Relaxed point defects in La2IrB10 (Pbam)

Each is one defect in a periodic cell, named by the atoms that it adds and removes. Nearby atoms may have rearranged, and its site needn't be the most stable one. Unless it was free, the lattice is the bulk crystal's, which may come from another functional.

One Ir vacancy (B80Ir7La16), relaxed in r2SCAN:
103
Lattice="-5.7788 0 8.5042 0 0 -17.0084 0 -11.5311 0" pbc="T T T"
B -0.789 -8.043 -14.882
B -0.702 -6.262 -14.882
B -0.37 -2.235 -14.882
B -1.634 -7.132 -13.613
B -1.291 -1.396 -13.63
La -1.629 -10.035 -12.821
La -1.212 -4.19 -12.789
B -1.638 -7.125 -11.903
B -1.263 -1.363 -11.92
B -3.579 -11.028 -10.629
B -3.693 -9.27 -10.638
B -2.568 -7.988 -10.634
B -0.806 -8.035 -10.635
B -0.695 -6.264 -10.638
Ir -2.889 -5.766 -10.63
B -3.211 -3.543 -10.626
B -2.085 -2.261 -10.623
B -0.322 -2.218 -10.633
B -2.199 -0.503 -10.632
Ir 0 0 -10.649
B -1.633 -7.12 -9.364
B -4.141 -4.406 -9.358
B -1.246 -1.345 -9.364
B -4.516 -10.168 -9.341
La -1.708 -9.991 -8.482
La -4.567 -7.341 -8.472
La -1.22 -4.221 -8.508
La -4.15 -1.496 -8.439
B -1.617 -7.107 -7.651
B -1.253 -1.353 -7.651
B -4.488 -10.135 -7.631
B -4.145 -4.4 -7.647
B -3.563 -10.98 -6.378
B -5.409 -9.297 -6.378
B -3.653 -9.221 -6.378
B -2.546 -7.955 -6.378
B -0.792 -8.022 -6.378
B -0.686 -6.263 -6.378
Ir -2.882 -5.752 -6.378
B -5.077 -5.269 -6.378
B -4.99 -3.488 -6.378
B -3.225 -3.531 -6.378
B -2.096 -2.253 -6.378
B -0.333 -2.222 -6.378
B -2.203 -0.488 -6.378
Ir 0 0 -6.378
B -4.488 -10.135 -5.125
B -1.617 -7.107 -5.105
B -4.145 -4.4 -5.109
B -1.253 -1.353 -5.106
La -1.708 -9.991 -4.274
La -4.567 -7.341 -4.285
La -4.15 -1.496 -4.317
La -1.22 -4.221 -4.248
B -4.516 -10.168 -3.416
B -1.633 -7.12 -3.393
B -4.141 -4.406 -3.399
B -1.246 -1.345 -3.392
B -3.579 -11.028 -2.128
B -5.457 -9.313 -2.129
B -3.693 -9.27 -2.119
B -2.568 -7.988 -2.122
B -0.806 -8.035 -2.121
B -0.695 -6.264 -2.118
Ir -2.889 -5.766 -2.126
B -5.084 -5.267 -2.134
B -4.972 -3.496 -2.131
B -3.211 -3.543 -2.13
B -2.085 -2.261 -2.134
B -0.322 -2.218 -2.123
B -2.199 -0.503 -2.125
Ir 0 0 -2.108
B -4.532 -10.186 -0.86
B -1.638 -7.125 -0.853
B -4.146 -4.412 -0.859
B -1.263 -1.363 -0.836
La -4.559 -7.31 -0.004
La -1.212 -4.19 0.033
La -4.071 -1.54 0.022
La -1.629 -10.035 0.065
B -4.525 -10.178 0.853
B -1.634 -7.132 0.857
B -4.162 -4.424 0.853
B -1.291 -1.396 0.873
B -3.576 -11.043 2.126
B -5.446 -9.31 2.126
B -3.683 -9.279 2.126
B -2.554 -8 2.126
Ir -2.897 -5.779 2.126
B -5.092 -5.268 2.126
B -3.233 -3.576 2.126
B -4.987 -3.509 2.126
B -2.126 -2.311 2.126
B -2.216 -0.551 2.126
B -4.525 -10.178 3.399
B -4.162 -4.424 3.399
La -4.071 -1.54 4.23
La -4.559 -7.31 4.256
B -4.532 -10.186 5.112
B -4.146 -4.412 5.112
B -5.457 -9.313 6.381
B -5.084 -5.267 6.386
B -4.972 -3.496 6.383
